Relaxed structures: GaAs/MgS0.8125Se0.1875 on GaAs(110)

Each layer is strained to the substrate's lattice, and an alloy is one quasirandom cell.

A superlattice of the two layers (As32Ga32Mg32S26Se6), relaxed in r2SCAN:
128
Lattice="7.9917 0 0 0 11.302 0 0 0 32.2724" pbc="T T T"
As 1.998 4.33 0.978
As 5.994 4.337 0.998
As 1.998 9.988 0.99
As 5.994 9.989 0.971
Ga 0.003 0.061 1.065
Ga 3.993 0.061 1.065
Ga 0.003 5.703 1.079
Ga 3.992 5.703 1.079
As 3.998 1.574 2.988
As 7.99 1.574 2.988
Ga 1.998 2.989 3.007
Ga 5.994 2.996 3.022
As 3.997 7.233 2.988
As 7.991 7.233 2.988
Ga 1.998 8.651 3.02
Ga 5.994 8.657 3.008
Ga 0 0.152 4.992
Ga 3.996 0.152 4.992
As 1.998 4.389 5.012
As 5.994 4.391 5.024
Ga 0 5.805 4.989
Ga 3.996 5.805 4.989
As 1.998 10.042 5.024
As 5.994 10.041 5.02
As 0 1.566 6.992
As 3.996 1.566 6.992
Ga 1.998 2.978 7.012
Ga 5.994 2.977 7.018
As 0.001 7.215 6.992
As 3.995 7.215 6.992
Ga 1.998 8.627 7.018
Ga 5.994 8.626 7.015
Ga 0 0.152 8.99
Ga 3.996 0.152 8.99
As 1.998 4.391 9.01
As 5.994 4.392 9.011
Ga 0 5.802 8.99
Ga 3.996 5.802 8.99
As 1.998 10.042 9.011
As 5.994 10.042 9.01
As 0 1.565 10.987
As 3.996 1.565 10.987
Ga 1.998 2.979 11.011
Ga 5.994 2.978 11.008
As 0 7.215 10.986
As 3.996 7.215 10.987
Ga 1.998 8.628 11.008
Ga 5.994 8.628 11.009
Ga 0 0.17 12.994
Ga 3.996 0.17 12.994
As 1.998 4.399 13.016
As 5.994 4.401 13.007
Ga 0 5.821 12.994
Ga 3.996 5.82 12.995
As 1.998 10.053 13.006
As 5.994 10.053 13.009
Ga 1.998 2.873 14.93
Ga 5.994 2.877 14.916
Ga 1.998 8.532 14.917
Ga 5.994 8.537 14.924
As 3.998 1.499 15.03
As 7.99 1.499 15.03
As -0.001 7.158 15.027
As 3.997 7.158 15.027
S 1.998 4.105 16.992
S 5.994 4.112 16.964
Mg 0.003 5.525 17.027
Mg 3.992 5.525 17.027
S 1.998 9.762 16.973
S 5.994 9.76 16.99
Mg 0.003 11.187 17.049
Mg 3.992 11.187 17.049
Mg 5.994 2.65 18.938
Mg 1.998 8.289 18.936
S 0.015 1.291 19.049
S 3.981 1.291 19.049
Mg 1.998 2.712 19.025
S 0.011 6.889 19.047
S 3.985 6.889 19.047
Mg 5.994 8.269 18.951
Se 5.994 4.081 21.046
Se 1.998 9.728 21.041
Se 5.994 9.727 21.044
S 1.998 4.087 21.065
Mg 0.057 5.564 21.098
Mg 3.938 5.564 21.098
Mg -0.001 11.276 21.097
Mg 3.997 11.276 21.097
Mg 1.998 2.713 23.104
S 0.008 6.898 23.148
S 3.988 6.898 23.148
Mg 5.994 8.296 23.149
S 0.014 1.284 23.154
S 3.982 1.284 23.154
Mg 5.994 2.66 23.155
Mg 1.998 8.309 23.154
S 1.998 4.089 25.122
S 5.994 4.092 25.12
Mg 0.003 5.486 25.143
Mg 3.993 5.486 25.143
S 1.998 9.744 25.119
S 5.994 9.744 25.118
Mg 0.007 11.154 25.145
Mg 3.989 11.154 25.145
S 0.014 1.278 27.144
S 3.982 1.278 27.144
Mg 1.998 2.708 27.133
Mg 5.994 2.651 27.077
S 0.008 6.888 27.147
S 3.988 6.888 27.147
Mg 1.998 8.297 27.072
Mg 5.994 8.285 27.076
S 1.998 4.09 29.155
Se 5.994 4.08 29.169
Mg 0.056 5.558 29.21
Mg 3.939 5.558 29.21
Se 1.998 9.728 29.165
Se 5.994 9.729 29.16
Mg 0 11.268 29.211
Mg 3.996 11.268 29.211
Mg 1.998 2.755 31.211
S 0.016 1.306 31.281
S 3.98 1.306 31.281
Mg 5.994 2.692 31.297
S 0.009 6.913 31.28
S 3.987 6.913 31.28
Mg 1.998 8.34 31.292
Mg 5.994 8.322 31.277
